Relaxed structures from a DFT study of Sn(tBu)(NMe2)3 adsorbed on α-cristobalite SiO2(101) with 4.9 single silanols per nm²

They can include metastable forms and reference structures, such as a clean host or a free molecule. Learned potentials proposed many of the starting structures, and made any amorphous part.

A slab (C10H43N3O64Si32Sn), relaxed in r2SCAN+rVV10 with the first 40 atoms held:
153
Lattice="12.8567 0 0 -2.0524 12.6918 0 0 0 32" pbc="T T F"
H 7.08 2.814 5
H 3.353 5.987 5
H -0.375 9.16 5
H 8.755 12.333 5
H 1.73 0.184 5.474
H 10.859 3.357 5.474
H 7.132 6.53 5.474
H 3.405 9.703 5.474
O 5.86 1.102 6.332
O 2.133 4.275 6.332
O 11.262 7.448 6.332
O 7.535 10.621 6.332
Si 6.589 2.542 6.355
Si 2.862 5.715 6.355
Si -0.866 8.888 6.355
Si 8.264 12.061 6.355
Si 2.254 0.294 6.843
O 9.267 0.518 6.773
Si 11.383 3.467 6.843
O 5.539 3.691 6.773
Si 7.656 6.64 6.843
O 1.812 6.864 6.773
Si 3.929 9.813 6.843
O 10.941 10.037 6.773
O 0 2.816 6.898
O 9.129 5.989 6.898
O 5.402 9.162 6.898
O 1.675 12.335 6.898
Si 5.232 0.017 7.345
O 2.383 1.84 7.29
Si 1.505 3.19 7.345
O 11.512 5.013 7.29
Si 10.634 6.363 7.345
O 7.785 8.186 7.29
Si 6.907 9.536 7.345
O 4.058 11.358 7.29
O 7.806 2.577 7.414
O 4.078 5.75 7.414
O 0.351 8.923 7.414
O 9.48 12.096 7.414
Si 5.373 4.893 7.847
Si 1.654 8.067 7.849
Si 9.105 1.719 7.858
O 10.41 2.671 7.864
O 6.681 5.841 7.866
O 2.953 9.025 7.863
Si 10.777 11.235 7.86
O -0.775 12.19 7.864
O 5.266 0.653 8.826
O 1.551 3.815 8.827
O 10.637 6.972 8.847
O 6.936 10.215 8.799
O 5.118 4.332 9.34
O 8.912 1.165 9.367
O 1.484 7.501 9.351
O 10.58 10.665 9.364
O 0.075 2.14 10.221
O 5.537 8.477 10.166
Si 6.279 9.921 10.233
O 1.719 11.689 10.218
Si 4.584 0.398 10.258
Si 0.864 3.557 10.255
O 9.226 5.295 10.286
Si 10.009 6.712 10.317
O 3.578 1.614 10.593
O -0.142 4.775 10.569
O 5.221 11.092 10.585
O 9 7.917 10.692
Si 9.359 1.359 10.914
Si 5.633 4.515 10.86
Si 1.962 7.723 10.882
Si 11.037 10.851 10.91
O 7.086 3.849 11.018
O 3.444 7.139 11.138
O -0.334 10.264 11.149
O 10.841 0.768 11.159
O 5.78 6.071 11.277
Si 5.002 7.487 11.341
O 2.057 9.29 11.267
O 7.45 9.963 11.333
O -1.712 12.419 11.297
O 5.732 0.387 11.399
Si 12.393 1.123 11.372
O 9.441 2.905 11.357
O 2.006 3.565 11.402
Si 8.6 4.293 11.405
O 11.194 6.71 11.425
Si 1.209 10.657 11.366
Si 3.34 2.723 11.748
Si -0.313 5.88 11.745
Si 5.003 12.209 11.739
O 8.319 0.521 11.836
O 4.59 3.746 11.841
O 0.919 6.927 11.818
Si 8.719 9.065 11.804
O 10.015 10.047 11.876
O -0.215 1.843 12.821
O 8.694 5.015 12.832
O 5.273 8.241 12.764
O 1.441 11.368 12.822
H 6.213 8.276 13.027
H 0.701 1.834 13.133
H -0.428 4.155 13.15
H 3.306 1.052 13.234
O 3.039 1.977 13.167
O -0.402 5.12 13.178
O 8.203 8.464 13.204
H 4.964 10.547 13.229
H 2.349 11.321 13.153
O 4.672 11.465 13.152
H 7.924 4.975 13.518
H 8.625 7.841 13.89
H 10.542 3.574 14.014
H 5.288 5.761 14.047
H 5.804 3.389 14.069
H 10.922 6.472 14.243
H 10.825 8.237 14.279
H 9.343 2.424 14.576
H 7.304 2.812 14.801
N 7.037 4.904 14.839
H 6.383 6.902 14.834
C 10.265 2.938 14.853
C 6.501 3.543 14.899
C 5.966 5.896 14.895
C 10.672 7.325 14.87
H 11.041 2.171 14.969
N 9.27 7.245 15.298
H 8.977 9.303 15.57
H 11.372 7.363 15.716
H 5.955 3.335 15.829
H 11.939 4.892 15.772
H 5.369 5.829 15.815
Sn 8.691 5.37 16.015
C 10.137 3.718 16.152
C 8.935 8.382 16.162
C 11.493 4.288 16.563
H 7.929 8.274 16.567
H 12.178 3.456 16.769
H 8.607 2.407 17.015
H 9.632 8.494 17.002
C 9.587 2.823 17.263
H 10.271 1.978 17.411
H 11.434 4.891 17.474
H 6.14 4.725 17.586
N 7.901 5.84 17.846
H 9.501 3.35 18.216
C 6.814 5.045 18.381
H 9.66 6.811 18.473
H 7.154 4.144 18.92
C 8.815 6.256 18.889
H 6.224 5.641 19.091
H 9.225 5.413 19.472
H 8.309 6.921 19.603

A slab (C10H43N3O64Si32Sn), relaxed in r2SCAN+rVV10 with the first 40 atoms held:
153
Lattice="12.8567 0 0 -2.0524 12.6918 0 0 0 32" pbc="T T F"
H 7.08 2.814 5
H 3.353 5.987 5
H -0.375 9.16 5
H 8.755 12.333 5
H 1.73 0.184 5.474
H 10.859 3.357 5.474
H 7.132 6.53 5.474
H 3.405 9.703 5.474
O 5.86 1.102 6.332
O 2.133 4.275 6.332
O 11.262 7.448 6.332
O 7.535 10.621 6.332
Si 6.589 2.542 6.355
Si 2.862 5.715 6.355
Si -0.866 8.888 6.355
Si 8.264 12.061 6.355
Si 2.254 0.294 6.843
O 9.267 0.518 6.773
Si 11.383 3.467 6.843
O 5.539 3.691 6.773
Si 7.656 6.64 6.843
O 1.812 6.864 6.773
Si 3.929 9.813 6.843
O 10.941 10.037 6.773
O 0 2.816 6.898
O 9.129 5.989 6.898
O 5.402 9.162 6.898
O 1.675 12.335 6.898
Si 5.232 0.017 7.345
O 2.383 1.84 7.29
Si 1.505 3.19 7.345
O 11.512 5.013 7.29
Si 10.634 6.363 7.345
O 7.785 8.186 7.29
Si 6.907 9.536 7.345
O 4.058 11.358 7.29
O 7.806 2.577 7.414
O 4.078 5.75 7.414
O 0.351 8.923 7.414
O 9.48 12.096 7.414
Si 5.373 4.893 7.845
Si 9.105 1.721 7.855
O 10.41 2.672 7.864
O 6.68 5.842 7.866
Si 1.653 8.066 7.851
O 2.954 9.023 7.862
Si 10.778 11.236 7.855
O -0.775 12.191 7.864
O 5.264 0.654 8.825
O 1.513 3.818 8.833
O 10.678 6.978 8.834
O 6.937 10.171 8.828
O 5.121 4.319 9.331
O 8.908 1.172 9.363
O 1.482 7.501 9.353
O 10.577 10.657 9.351
O 9.218 5.306 10.246
O 5.508 8.469 10.227
O 1.732 11.672 10.207
Si 4.579 0.391 10.255
O 0.067 2.163 10.271
Si 0.852 3.584 10.285
Si 10.014 6.715 10.277
Si 6.279 9.892 10.269
O 3.564 1.594 10.598
O -0.149 4.798 10.632
O 8.991 7.933 10.577
O 5.242 11.083 10.616
Si 5.646 4.496 10.847
Si 9.369 1.364 10.904
Si 1.949 7.712 10.89
Si 11.044 10.857 10.891
O 7.112 3.848 10.989
O 10.836 0.744 11.147
O 3.422 7.106 11.149
O -0.332 10.259 11.125
O 5.785 6.05 11.267
O 2.062 9.281 11.272
O -1.711 12.421 11.272
O 5.732 0.381 11.394
Si 12.385 1.12 11.393
O 9.453 2.907 11.364
O 2.023 3.571 11.403
Si 8.622 4.303 11.377
O 11.148 6.729 11.426
Si 4.977 7.444 11.374
O 7.432 9.902 11.404
Si 1.21 10.647 11.357
Si 8.757 9.029 11.743
Si 5.007 12.219 11.743
O 8.318 0.538 11.828
Si 3.347 2.714 11.751
O 4.615 3.718 11.826
Si -0.355 5.913 11.803
O 0.894 6.942 11.826
O 10.009 10.051 11.842
O 8.73 5.069 12.791
O 5.233 8.13 12.835
O 1.418 11.371 12.809
O 12.569 1.769 12.871
H 0.586 2.104 13.104
H 6.154 8.115 13.132
O 8.432 8.248 13.139
H 3.219 1.031 13.214
O 3.081 1.986 13.182
H 8.689 7.313 13.162
H 2.316 11.328 13.163
O 4.692 11.518 13.184
O -0.418 5.258 13.263
H 5.016 10.618 13.308
H 6.354 3.197 13.501
H 8.453 4.537 13.643
H 11.683 4.779 13.652
H 7.602 1.988 13.815
H 9.588 0.488 13.957
C 6.985 2.76 14.279
H 11.222 0.804 14.546
H 6.485 5.385 14.616
C 10.266 0.349 14.801
N 7.831 3.797 14.882
H 8.376 11.959 14.909
H 6.315 2.284 15.008
C 7.001 4.87 15.437
H 9.871 6.033 15.419
H 11.621 6.248 15.396
N 10.989 4.25 15.496
H 0.228 4.36 15.461
H 7.635 0.328 15.565
H -0.421 2.727 15.6
C 10.81 5.665 15.84
C -0.557 3.759 15.93
H 7.614 5.593 15.974
C 9.682 0.891 16.097
Sn 9.39 3.076 16.071
H 6.235 4.498 16.127
C 8.337 0.23 16.392
H 6.453 11.848 16.546
H 10.802 5.864 16.921
H -0.402 3.801 17.019
H 11.619 1.091 17.107
H 7.869 0.617 17.301
C 10.635 0.646 17.267
H 8.728 12.257 17.386
H 6.882 3.035 17.716
N 8.842 3.77 17.919
H 10.235 1.029 18.21
C 7.604 3.29 18.495
H 10.777 4.355 18.489
C 9.837 4.032 18.936
H 7.739 2.397 19.13
H 7.145 4.065 19.127
H 10.052 3.155 19.571
H 9.498 4.835 19.606

A slab (C10H43N3O64Si32Sn), relaxed in r2SCAN+rVV10 with the first 40 atoms held:
153
Lattice="12.8567 0 0 -2.0524 12.6918 0 0 0 32" pbc="T T F"
H 7.08 2.814 5
H 3.353 5.987 5
H -0.375 9.16 5
H 8.755 12.333 5
H 1.73 0.184 5.474
H 10.859 3.357 5.474
H 7.132 6.53 5.474
H 3.405 9.703 5.474
O 5.86 1.102 6.332
O 2.133 4.275 6.332
O 11.262 7.448 6.332
O 7.535 10.621 6.332
Si 6.589 2.542 6.355
Si 2.862 5.715 6.355
Si -0.866 8.888 6.355
Si 8.264 12.061 6.355
Si 2.254 0.294 6.843
O 9.267 0.518 6.773
Si 11.383 3.467 6.843
O 5.539 3.691 6.773
Si 7.656 6.64 6.843
O 1.812 6.864 6.773
Si 3.929 9.813 6.843
O 10.941 10.037 6.773
O 0 2.816 6.898
O 9.129 5.989 6.898
O 5.402 9.162 6.898
O 1.675 12.335 6.898
Si 5.232 0.017 7.345
O 2.383 1.84 7.29
Si 1.505 3.19 7.345
O 11.512 5.013 7.29
Si 10.634 6.363 7.345
O 7.785 8.186 7.29
Si 6.907 9.536 7.345
O 4.058 11.358 7.29
O 7.806 2.577 7.414
O 4.078 5.75 7.414
O 0.351 8.923 7.414
O 9.48 12.096 7.414
Si 1.649 8.066 7.85
Si 10.783 11.241 7.848
Si 9.102 1.716 7.861
O 10.407 2.671 7.864
Si 5.376 4.891 7.853
O 6.681 5.844 7.865
O 2.953 9.018 7.864
O -0.775 12.197 7.863
O 5.27 0.7 8.798
O 1.534 3.829 8.825
O 10.667 6.987 8.829
O 6.905 10.15 8.842
O 1.432 7.496 9.346
O 10.607 10.676 9.349
O 8.905 1.154 9.368
O 5.17 4.318 9.352
Si 4.603 0.417 10.23
O 0.031 2.192 10.225
O 9.198 5.326 10.249
O 1.793 11.676 10.154
Si 0.852 3.587 10.26
Si 9.988 6.744 10.266
O 5.468 8.497 10.294
Si 6.27 9.906 10.31
O 3.551 1.595 10.572
O -0.142 4.812 10.597
O 8.981 7.964 10.577
O 5.262 11.112 10.678
Si 9.361 1.339 10.915
Si 5.633 4.511 10.891
Si 1.924 7.709 10.873
Si 11.088 10.91 10.877
O 7.109 3.904 11.127
O 3.381 7.063 11.093
O -0.289 10.321 11.13
O 10.845 0.749 11.152
O 2.06 9.276 11.245
O 5.765 0.451 11.343
O 9.475 2.907 11.305
O 5.747 6.064 11.304
Si 1.266 10.681 11.328
O -1.668 12.478 11.253
Si 12.387 1.149 11.368
O 2.002 3.57 11.4
Si 8.65 4.291 11.376
O 11.138 6.758 11.403
Si 4.921 7.453 11.412
O 7.457 9.908 11.412
Si 3.325 2.699 11.735
Si 8.809 9.083 11.742
O 4.588 3.707 11.836
Si -0.381 5.923 11.752
O 0.866 6.949 11.84
O 10.043 10.124 11.819
Si 4.986 12.246 11.806
O 8.332 0.54 11.878
O -0.236 1.847 12.828
O 8.827 4.999 12.841
O 1.531 11.439 12.75
O 5.1 8.097 12.876
H 2.463 11.449 13.038
O 3.002 1.944 13.143
H 3.283 1.021 13.205
H 0.672 1.801 13.159
H 9.737 5.057 13.164
O -0.681 5.183 13.174
H 8.469 7.424 13.187
O 8.722 8.353 13.187
O 4.485 11.625 13.202
H -0.407 4.261 13.251
H 5.729 7.684 13.56
H 2.699 9.095 13.697
H 4.857 10.939 13.854
H 2.8 6.547 13.968
H 6.468 5.134 14.175
H 4.778 5.643 14.206
H 1.092 8.961 14.419
H 7.171 9.634 14.372
C 2.157 9.108 14.642
H 7 11.38 14.579
C 5.708 5.648 14.772
H 1.285 6.515 14.859
C 2.37 6.643 14.967
N 6.158 7.023 15.026
H 8.161 6.406 15.064
H 2.26 10.103 15.08
C 6.817 10.406 15.053
N 5.379 10.253 15.3
H 2.739 5.825 15.59
C 2.643 8.013 15.577
H 5.558 5.059 15.688
C 7.472 6.998 15.676
H 4.997 12.287 15.663
H 7.879 8.002 15.775
Sn 4.791 8.337 15.922
H 7.413 10.372 15.976
C 4.92 11.328 16.187
H 3.871 11.185 16.461
H 7.445 6.536 16.67
H 0.889 7.993 16.82
C 1.971 8.125 16.943
H 5.516 11.402 17.105
H 2.131 9.102 17.405
H 5.572 6.069 17.641
H 2.321 7.361 17.641
N 5.303 8.144 17.909
C 5.291 6.784 18.416
H 4.797 10.083 18.559
H 4.306 6.478 18.811
C 4.841 9.061 18.931
H 6.012 6.675 19.238
H 3.844 8.802 19.326
H 5.534 9.052 19.785

A slab (C10H43N3O64Si32Sn), relaxed in r2SCAN+rVV10 with the first 40 atoms held:
153
Lattice="12.8567 0 0 -2.0524 12.6918 0 0 0 32" pbc="T T F"
H 7.08 2.814 5
H 3.353 5.987 5
H -0.375 9.16 5
H 8.755 12.333 5
H 1.73 0.184 5.474
H 10.859 3.357 5.474
H 7.132 6.53 5.474
H 3.405 9.703 5.474
O 5.86 1.102 6.332
O 2.133 4.275 6.332
O 11.262 7.448 6.332
O 7.535 10.621 6.332
Si 6.589 2.542 6.355
Si 2.862 5.715 6.355
Si -0.866 8.888 6.355
Si 8.264 12.061 6.355
Si 2.254 0.294 6.843
O 9.267 0.518 6.773
Si 11.383 3.467 6.843
O 5.539 3.691 6.773
Si 7.656 6.64 6.843
O 1.812 6.864 6.773
Si 3.929 9.813 6.843
O 10.941 10.037 6.773
O 0 2.816 6.898
O 9.129 5.989 6.898
O 5.402 9.162 6.898
O 1.675 12.335 6.898
Si 5.232 0.017 7.345
O 2.383 1.84 7.29
Si 1.505 3.19 7.345
O 11.512 5.013 7.29
Si 10.634 6.363 7.345
O 7.785 8.186 7.29
Si 6.907 9.536 7.345
O 4.058 11.358 7.29
O 7.806 2.577 7.414
O 4.078 5.75 7.414
O 0.351 8.923 7.414
O 9.48 12.096 7.414
Si 10.78 11.236 7.849
Si 9.106 1.718 7.852
O 10.407 2.674 7.864
Si 5.381 4.892 7.854
O 6.678 5.853 7.863
Si 1.651 8.065 7.856
O 2.952 9.022 7.862
O -0.776 12.194 7.863
O 5.259 0.661 8.822
O 1.483 3.825 8.832
O 10.631 7.043 8.8
O 6.922 10.191 8.818
O 8.916 1.131 9.345
O 10.593 10.639 9.339
O 5.223 4.314 9.357
O 1.481 7.5 9.364
Si 4.551 0.462 10.25
O 9.185 5.402 10.247
Si 9.962 6.825 10.244
O 5.413 8.579 10.237
Si 6.221 9.983 10.248
O 1.667 11.763 10.237
O 0.009 2.261 10.341
Si 0.818 3.665 10.297
O 3.567 1.705 10.545
O -0.153 4.909 10.623
O 8.928 8.031 10.562
O 5.218 11.209 10.558
Si 9.369 1.379 10.882
Si 5.674 4.569 10.896
Si 1.917 7.757 10.905
Si 11.036 10.9 10.874
O 10.825 0.754 11.173
O 9.496 2.951 11.201
O 7.145 3.997 11.217
O 5.758 6.147 11.219
O 3.385 7.162 11.223
O 2.04 9.339 11.222
O -0.356 10.294 11.182
O -1.697 12.476 11.177
O 11.136 6.899 11.338
O 5.688 0.459 11.403
Si 12.371 1.145 11.413
O 2.015 3.672 11.394
Si 8.711 4.347 11.393
Si 4.944 7.526 11.383
O 7.368 10.001 11.391
Si 1.189 10.701 11.37
Si 3.334 2.8 11.717
Si 8.699 9.14 11.719
Si 4.98 12.308 11.727
O 8.286 0.628 11.828
O 4.605 3.797 11.838
Si -0.431 6.015 11.795
O 9.964 10.143 11.825
O 0.856 7.018 11.874
O 5.255 8.186 12.844
O 1.437 11.374 12.84
O -0.263 1.675 12.93
O 9.038 4.989 12.851
O 3.012 2.029 13.12
H 9.982 5.004 13.097
H 6.187 8.161 13.111
O 8.335 8.41 13.134
O 4.649 11.547 13.134
H 3.347 1.131 13.217
H 0.656 1.809 13.194
O -0.825 5.355 13.187
H 2.353 11.338 13.152
H 5.063 10.688 13.271
H 8.815 7.606 13.362
H 11.368 8.276 13.598
H 2.767 7.623 14.039
H 1.64 8.983 13.994
H -0.209 5.313 14.11
H 1.725 3.815 14.271
H 2.348 5.462 14.373
C 2.469 8.54 14.547
C -1.382 8.823 14.548
H 3.322 9.228 14.477
H -0.472 9.423 14.485
H 10.629 9.517 14.619
C 1.818 4.685 14.927
H 10.087 6.529 14.965
H -0.436 3.268 15.224
N 0.483 5.152 15.31
N 11.497 7.954 15.712
H 2.427 4.386 15.789
C 10.27 7.189 15.831
C -0.284 4.075 15.949
H 9.413 7.871 15.916
C 2.129 8.313 16.012
H 0.936 10.141 16.196
H 11.596 4.444 16.262
H 3.59 6.707 16.28
Sn 0.365 7.044 16.259
H 2.638 10.308 16.641
H 10.289 6.564 16.727
C 3.299 7.655 16.739
H 4.171 8.32 16.691
C 1.771 9.636 16.689
H 0.224 3.666 16.829
H 1.515 9.504 17.743
H 3.081 7.475 17.794
H 1.454 5.048 18.212
N -0.062 6.504 18.171
H 11.423 8.063 18.451
C 0.863 5.662 18.896
C -0.792 7.405 19.038
H 1.569 6.236 19.52
H 0.325 4.978 19.568
H 11.426 6.838 19.73
H -0.129 8.035 19.655
